Relaxed structures from a DFT study of the Σ17 (223)[1-10] symmetric tilt grain boundary in bcc Ta

They can include metastable forms and reference structures, such as a clean host or a free molecule. Learned potentials proposed many of the starting structures, and made any amorphous part.

One form of the boundary (Ta60), relaxed in r2SCAN:
60
Lattice="4.6737 0 0 2.3369 9.6351 0 0 0 24.2027" pbc="T T T"
Ta 4.674 3.389 0.091
Ta 4.674 6.268 0.225
Ta 4.674 9.057 0.669
Ta 2.337 2.223 1.271
Ta 2.337 5.107 1.502
Ta 2.337 7.961 1.835
Ta 4.674 1.077 2.437
Ta 4.674 3.912 2.776
Ta 4.674 6.801 2.942
Ta 4.674 9.618 3.637
Ta 2.337 2.737 4.055
Ta 2.337 5.614 4.218
Ta 2.337 8.549 4.815
Ta 4.674 1.669 5.31
Ta 4.674 4.431 5.506
Ta 4.674 7.24 5.551
Ta 2.337 0.617 6.556
Ta 2.337 3.393 6.796
Ta 2.337 6.257 6.89
Ta 4.674 7.933 8.017
Ta 4.674 2.445 8.157
Ta 4.674 5.156 8.198
Ta 2.337 9.423 8.525
Ta 2.337 6.736 9.541
Ta 2.337 3.895 9.581
Ta 2.337 1.091 9.668
Ta 4.674 7.973 10.635
Ta 4.674 5.081 10.939
Ta 4.674 2.233 11.043
Ta 2.337 9.109 11.635
Ta 2.337 6.246 12.192
Ta 2.337 3.367 12.327
Ta 2.337 0.579 12.77
Ta 4.674 7.412 13.372
Ta 4.674 4.528 13.603
Ta 4.674 1.674 13.936
Ta 2.337 8.558 14.538
Ta 2.337 5.723 14.877
Ta 2.337 2.834 15.043
Ta 2.337 0.017 15.738
Ta 4.674 6.898 16.157
Ta 4.674 4.021 16.32
Ta 4.674 1.086 16.916
Ta 2.337 7.966 17.412
Ta 2.337 5.204 17.607
Ta 2.337 2.395 17.653
Ta 4.674 9.018 18.657
Ta 4.674 6.243 18.897
Ta 4.674 3.379 18.991
Ta 2.337 1.703 20.119
Ta 2.337 4.479 20.299
Ta 2.337 7.19 20.259
Ta 4.674 0.213 20.626
Ta 4.674 2.899 21.642
Ta 4.674 5.74 21.683
Ta 4.674 8.544 21.77
Ta 2.337 1.662 22.736
Ta 2.337 4.554 23.04
Ta 2.337 7.402 23.144
Ta 4.674 0.526 23.736

One form of the boundary (Ta122), relaxed in r2SCAN:
122
Lattice="9.3474 0 0 -2.3369 9.6351 0 0 0 24.5872" pbc="T T T"
Ta 0.015 3.262 0.078
Ta 4.661 3.261 0.052
Ta 0.016 6.113 0.187
Ta 4.66 6.119 0.173
Ta 0.062 8.909 0.666
Ta 4.619 8.908 0.665
Ta 2.357 2.111 1.272
Ta 6.992 2.1 1.27
Ta 7.006 4.947 1.466
Ta 2.339 4.989 1.514
Ta 7.016 7.74 1.69
Ta 2.334 7.82 1.84
Ta 0.01 0.966 2.426
Ta 4.668 0.955 2.426
Ta 0.002 3.791 2.778
Ta 4.668 3.793 2.771
Ta 0.024 6.644 2.95
Ta 4.65 6.654 2.933
Ta 0.067 9.485 3.6
Ta 4.612 9.488 3.592
Ta 6.99 2.623 4.042
Ta 2.354 2.65 4.055
Ta 7.007 5.436 4.191
Ta 2.339 5.518 4.28
Ta 7.016 8.284 4.355
Ta 2.336 8.4 4.896
Ta 0.01 1.538 5.235
Ta 4.665 1.597 5.317
Ta 0.01 4.323 5.539
Ta 4.657 4.342 5.552
Ta 4.721 7.148 5.635
Ta -0.046 7.137 5.658
Ta 2.46 0.517 6.585
Ta 6.889 0.532 6.583
Ta 2.323 3.304 6.84
Ta 7.018 3.277 6.833
Ta 7.019 8.827 6.888
Ta 7.02 6.012 6.967
Ta 2.322 6.174 6.977
Ta 0 2.165 8.054
Ta 4.667 2.414 8.199
Ta 0.008 7.835 8.235
Ta 4.656 7.876 8.208
Ta 0.014 4.972 8.272
Ta 4.655 5.094 8.292
Ta 2.327 9.418 8.69
Ta 6.997 9.448 9.382
Ta 2.314 3.939 9.665
Ta 7.027 3.959 9.672
Ta 2.325 6.749 9.663
Ta 7.011 6.712 9.661
Ta 2.419 1.18 9.84
Ta 6.914 1.181 9.852
Ta 0.031 8.108 10.866
Ta 4.637 8.063 10.852
Ta -0.01 2.444 11.054
Ta 4.675 5.2 11.088
Ta -0.006 5.269 11.059
Ta 4.672 2.379 11.169
Ta 2.344 9.241 11.802
Ta 6.996 9.23 11.99
Ta 2.35 6.374 12.346
Ta 6.996 6.373 12.372
Ta 2.351 3.516 12.466
Ta 6.994 3.522 12.481
Ta 2.392 0.727 12.958
Ta 6.949 0.726 12.959
Ta 0.019 7.535 13.564
Ta 4.653 7.524 13.565
Ta 4.671 4.646 13.808
Ta 0.004 4.688 13.76
Ta -0.005 1.895 13.983
Ta 4.677 1.815 14.133
Ta 2.342 8.68 14.719
Ta 7.001 8.669 14.72
Ta 2.342 5.842 15.064
Ta 7.009 5.844 15.072
Ta 2.36 2.981 15.226
Ta 6.987 2.991 15.243
Ta 2.398 0.147 15.886
Ta 6.943 0.15 15.894
Ta 0.02 7.012 16.336
Ta 4.657 6.985 16.349
Ta 0.004 4.199 16.484
Ta -0.006 1.352 16.649
Ta 4.672 4.117 16.574
Ta 4.675 1.235 17.19
Ta 7.001 8.098 17.529
Ta 2.346 8.038 17.611
Ta 2.353 5.293 17.846
Ta 7.001 5.313 17.832
Ta 2.289 2.487 17.928
Ta 7.057 2.498 17.951
Ta 0.121 9.103 18.877
Ta 4.551 9.118 18.879
Ta 4.688 6.331 19.134
Ta -0.007 6.358 19.127
Ta -0.008 0.808 19.181
Ta 4.688 3.461 19.271
Ta -0.009 3.623 19.26
Ta 7.011 7.47 20.347
Ta 2.355 1.759 20.502
Ta 7.003 1.8 20.528
Ta 2.344 7.221 20.493
Ta 2.356 4.541 20.585
Ta 6.997 4.663 20.565
Ta 4.684 0.217 20.983
Ta 0.014 0.187 21.675
Ta 0 2.923 21.955
Ta 4.685 2.886 21.957
Ta -0.016 5.676 21.966
Ta 4.696 5.696 21.958
Ta 0.096 8.454 22.145
Ta 4.592 8.455 22.134
Ta 2.374 1.572 23.146
Ta 6.98 1.528 23.159
Ta 7.02 7.191 23.348
Ta 2.336 4.435 23.382
Ta 7.017 4.366 23.353
Ta 2.339 7.256 23.463
Ta 4.666 0.394 24.096
Ta 0.015 0.405 24.284

One form of the boundary (Ta122), relaxed in r2SCAN:
122
Lattice="9.3474 0 0 -2.3369 9.6351 0 0 0 24.6656" pbc="T T T"
Ta 4.675 3.872 0.011
Ta -0.026 6.706 0.167
Ta 4.688 6.714 0.176
Ta -0.058 9.514 0.707
Ta 4.72 9.519 0.719
Ta 2.312 2.683 1.235
Ta 7.028 2.692 1.247
Ta 2.329 5.521 1.418
Ta 7.008 5.557 1.482
Ta 2.33 8.353 1.716
Ta 7.004 8.401 1.897
Ta -0.01 1.544 2.448
Ta 4.675 1.575 2.445
Ta -0.01 4.36 2.752
Ta 4.676 4.358 2.769
Ta -0.025 7.218 2.942
Ta 4.684 7.213 2.948
Ta 2.276 0.477 3.635
Ta 7.057 0.482 3.655
Ta 2.322 3.236 4.037
Ta 7.019 3.265 4.054
Ta 2.326 6.008 4.169
Ta 7.007 6.096 4.23
Ta 2.325 8.848 4.305
Ta 7.007 9.013 4.869
Ta -0.008 2.206 5.336
Ta 4.686 2.158 5.278
Ta 4.684 4.947 5.503
Ta -0.017 4.957 5.507
Ta 0.053 7.786 5.585
Ta 4.61 7.79 5.581
Ta 2.35 9.498 6.813
Ta 2.162 1.076 6.869
Ta 7.188 1.101 6.906
Ta 2.354 3.83 6.874
Ta 6.996 3.912 6.889
Ta 2.335 6.607 6.9
Ta 7.008 6.818 6.895
Ta 0.029 8.021 8.165
Ta 4.642 8.003 8.16
Ta 0.003 2.445 8.334
Ta 4.684 2.373 8.313
Ta -0.01 5.212 8.296
Ta 4.684 5.174 8.295
Ta 7.007 9.239 8.907
Ta 2.343 9.138 9.365
Ta 2.333 6.286 9.64
Ta 7.013 6.329 9.565
Ta 2.333 3.478 9.715
Ta 7.02 3.482 9.71
Ta 2.274 0.7 10.138
Ta 7.084 0.699 10.14
Ta -0.022 7.465 10.823
Ta 4.699 7.462 10.812
Ta -0.002 4.603 11.037
Ta 4.681 4.606 11.017
Ta 0.004 1.787 11.32
Ta 4.682 1.827 11.271
Ta 7.015 8.64 11.884
Ta 2.34 8.609 11.997
Ta 2.335 5.763 12.343
Ta 7.018 5.788 12.297
Ta 2.322 2.921 12.509
Ta 7.037 2.929 12.5
Ta 7.068 0.121 13.039
Ta 2.291 0.116 13.052
Ta -0.018 6.943 13.58
Ta 4.698 6.952 13.567
Ta 0.002 4.078 13.815
Ta 4.682 4.114 13.75
Ta 4.68 1.282 14.048
Ta 0.006 1.234 14.23
Ta 2.335 8.06 14.778
Ta 7.02 8.091 14.78
Ta 2.334 5.277 15.102
Ta 7.021 5.275 15.085
Ta 2.327 2.422 15.281
Ta 7.035 2.418 15.275
Ta -0.047 9.153 15.988
Ta 4.735 9.158 15.968
Ta -0.008 6.37 16.386
Ta 4.688 6.399 16.37
Ta 4.685 3.627 16.502
Ta 4.686 0.787 16.638
Ta 0.004 3.539 16.563
Ta 0.004 0.622 17.202
Ta 2.324 7.477 17.611
Ta 7.018 7.429 17.669
Ta 2.327 4.688 17.836
Ta 7.027 4.678 17.84
Ta 2.4 1.846 17.914
Ta 6.958 1.849 17.917
Ta 4.661 0.137 19.145
Ta 0.003 2.817 19.228
Ta 4.675 3.028 19.233
Ta 0.015 5.723 19.221
Ta 4.657 5.805 19.207
Ta -0.177 8.534 19.238
Ta 4.849 8.559 19.202
Ta 2.369 1.633 20.492
Ta 6.981 1.614 20.498
Ta 7.021 4.423 20.629
Ta 2.327 4.461 20.628
Ta 2.326 7.262 20.646
Ta 7.008 7.19 20.667
Ta 0.003 0.396 21.24
Ta 4.667 0.497 21.697
Ta -0.002 3.306 21.898
Ta 4.677 3.349 21.973
Ta -0.01 6.153 22.043
Ta 4.677 6.157 22.048
Ta -0.073 8.937 22.473
Ta 4.736 8.935 22.471
Ta 2.312 2.173 23.144
Ta 7.033 2.17 23.156
Ta 2.33 5.029 23.35
Ta 7.012 5.032 23.369
Ta 2.329 7.808 23.604
Ta 7.006 7.848 23.653
Ta -0.005 0.995 24.217
Ta 4.671 1.026 24.33
Ta -0.008 3.847 24.629

One form of the boundary (Ta62), relaxed in r2SCAN:
62
Lattice="4.6737 0 0 2.3369 9.6351 0 0 0 24.9607" pbc="T T T"
Ta 3.505 1.16 0.115
Ta 3.505 3.999 0.467
Ta 3.505 6.847 1.113
Ta 3.505 9.634 1.425
Ta 1.168 2.84 1.595
Ta 5.842 5.711 2.22
Ta 3.505 1.696 2.827
Ta 5.842 8.497 2.768
Ta 3.505 4.563 3.207
Ta 1.168 0.522 4.203
Ta 3.505 7.342 4.159
Ta 1.168 3.354 4.264
Ta 5.842 6.036 5.3
Ta 3.505 1.783 5.589
Ta 5.842 8.708 5.653
Ta 3.505 4.555 5.824
Ta 1.168 2.855 6.907
Ta 1.168 0.004 7.021
Ta 3.505 6.875 7.253
Ta 3.505 1.013 8.32
Ta 3.505 3.795 8.262
Ta 5.842 7.929 8.499
Ta 5.842 5.161 8.849
Ta 1.168 2.184 9.595
Ta 3.505 8.984 9.795
Ta 3.505 6.205 10.105
Ta 3.505 3.344 10.827
Ta 3.505 0.513 11.123
Ta 5.842 7.31 11.328
Ta 1.168 4.505 11.836
Ta 1.168 1.668 12.409
Ta 3.505 8.475 12.596
Ta 3.505 5.636 12.947
Ta 3.505 2.788 13.594
Ta 3.505 0.001 13.905
Ta 5.842 6.795 14.076
Ta 1.168 3.924 14.701
Ta 1.168 1.138 15.248
Ta 3.505 7.939 15.308
Ta 3.505 5.072 15.687
Ta 3.505 2.293 16.639
Ta 5.842 6.281 16.745
Ta 5.842 9.113 16.684
Ta 1.168 3.599 17.78
Ta 1.168 0.928 18.134
Ta 3.505 7.852 18.07
Ta 3.505 5.08 18.304
Ta 5.842 6.78 19.387
Ta 5.842 9.631 19.501
Ta 3.505 2.761 19.733
Ta 3.505 5.84 20.742
Ta 3.505 8.622 20.8
Ta 1.168 1.706 20.979
Ta 1.168 4.474 21.33
Ta 5.842 7.451 22.076
Ta 3.505 0.652 22.275
Ta 3.505 3.43 22.585
Ta 3.505 6.291 23.307
Ta 3.505 9.122 23.603
Ta 1.168 2.325 23.808
Ta 5.842 5.13 24.316
Ta 5.842 7.967 24.89

The cleaved cell (Ta60, net moment 3.6 μB), relaxed in r2SCAN:
60
Lattice="4.6737 0 0 2.3369 9.6351 0 0 0 37.2027" pbc="T T F"
Ta 4.676 8.338 7.053
Ta 4.676 5.543 7.371
Ta 4.676 2.718 7.722
Ta 2.339 9.541 8.006
Ta 2.339 6.841 8.364
Ta 2.339 3.997 8.721
Ta 2.339 1.096 9.01
Ta 4.676 7.889 9.657
Ta 4.676 5.06 9.968
Ta 4.676 2.244 10.33
Ta 2.339 9.071 10.787
Ta 2.339 6.232 11.204
Ta 2.339 3.372 11.504
Ta 2.339 0.537 11.937
Ta 4.676 7.371 12.439
Ta 4.676 4.537 12.701
Ta 4.676 1.666 13.124
Ta 2.339 8.526 13.633
Ta 2.339 5.711 13.979
Ta 2.339 2.832 14.21
Ta 4.676 9.617 14.861
Ta 4.676 6.856 15.264
Ta 4.676 3.994 15.453
Ta 4.676 1.038 16.088
Ta 2.339 7.914 16.531
Ta 2.339 5.17 16.732
Ta 2.339 2.362 16.791
Ta 4.676 8.981 17.77
Ta 4.676 6.207 18.023
Ta 4.676 3.337 18.121
Ta 2.339 1.655 19.249
Ta 2.339 4.435 19.428
Ta 2.339 7.147 19.396
Ta 4.676 0.176 19.763
Ta 4.676 2.872 20.764
Ta 4.676 5.715 20.821
Ta 4.676 8.513 20.899
Ta 2.339 1.65 21.85
Ta 2.339 4.559 22.157
Ta 2.339 7.395 22.302
Ta 4.676 0.519 22.859
Ta 4.676 3.417 23.397
Ta 4.676 6.27 23.597
Ta 4.676 9.041 24.008
Ta 2.339 2.233 24.582
Ta 2.339 5.111 24.843
Ta 2.339 7.932 25.201
Ta 4.676 1.076 25.707
Ta 4.676 3.94 26.081
Ta 4.676 6.81 26.396
Ta 4.676 9.611 26.872
Ta 2.339 2.774 27.308
Ta 2.339 5.614 27.567
Ta 2.339 8.468 28.176
Ta 4.676 1.712 28.509
Ta 4.676 4.569 28.875
Ta 4.676 7.285 29.184
Ta 2.339 0.446 29.507
Ta 2.339 3.281 29.892
Ta 2.339 6.073 30.15

The cleaved cell (Ta60, net moment 1.3 μB), relaxed in r2SCAN:
60
Lattice="4.6737 0 0 2.3369 9.6351 0 0 0 37.2027" pbc="T T F"
Ta 2.339 7.165 6.84
Ta 2.339 4.483 7.255
Ta 4.676 8.391 7.858
Ta 4.676 5.617 8.181
Ta 4.676 2.765 8.61
Ta 2.339 9.43 8.898
Ta 2.339 6.672 9.434
Ta 2.339 3.896 9.761
Ta 2.339 1.054 9.958
Ta 4.676 7.86 10.596
Ta 4.676 4.992 10.977
Ta 4.676 2.132 11.242
Ta 2.339 9.007 11.729
Ta 2.339 6.2 12.206
Ta 2.339 3.321 12.471
Ta 2.339 0.487 12.9
Ta 4.676 7.329 13.413
Ta 4.676 4.492 13.707
Ta 4.676 1.62 14.094
Ta 2.339 8.469 14.607
Ta 2.339 5.645 14.972
Ta 2.339 2.764 15.183
Ta 4.676 9.557 15.837
Ta 4.676 6.809 16.248
Ta 4.676 3.945 16.42
Ta 4.676 0.986 17.033
Ta 2.339 7.862 17.512
Ta 2.339 5.117 17.721
Ta 2.339 2.306 17.752
Ta 4.676 8.92 18.74
Ta 4.676 6.148 19.012
Ta 4.676 3.278 19.09
Ta 2.339 1.602 20.211
Ta 2.339 4.375 20.417
Ta 2.339 7.097 20.384
Ta 4.676 0.14 20.717
Ta 4.676 2.854 21.725
Ta 4.676 5.698 21.81
Ta 4.676 8.508 21.873
Ta 2.339 1.686 22.822
Ta 2.339 4.565 23.15
Ta 2.339 7.4 23.258
Ta 4.676 0.525 23.823
Ta 4.676 3.41 24.406
Ta 4.676 6.258 24.581
Ta 4.676 9.028 24.941
Ta 2.339 2.233 25.563
Ta 2.339 5.088 25.842
Ta 2.339 7.921 26.127
Ta 4.676 1.096 26.646
Ta 4.676 3.934 27.086
Ta 4.676 6.758 27.378
Ta 4.676 9.551 27.748
Ta 2.339 2.751 28.415
Ta 2.339 5.689 28.624
Ta 2.339 8.507 29.031
Ta 4.676 1.549 29.408
Ta 4.676 4.423 29.637
Ta 4.676 7.205 30.021
Ta 2.339 0.326 30.363
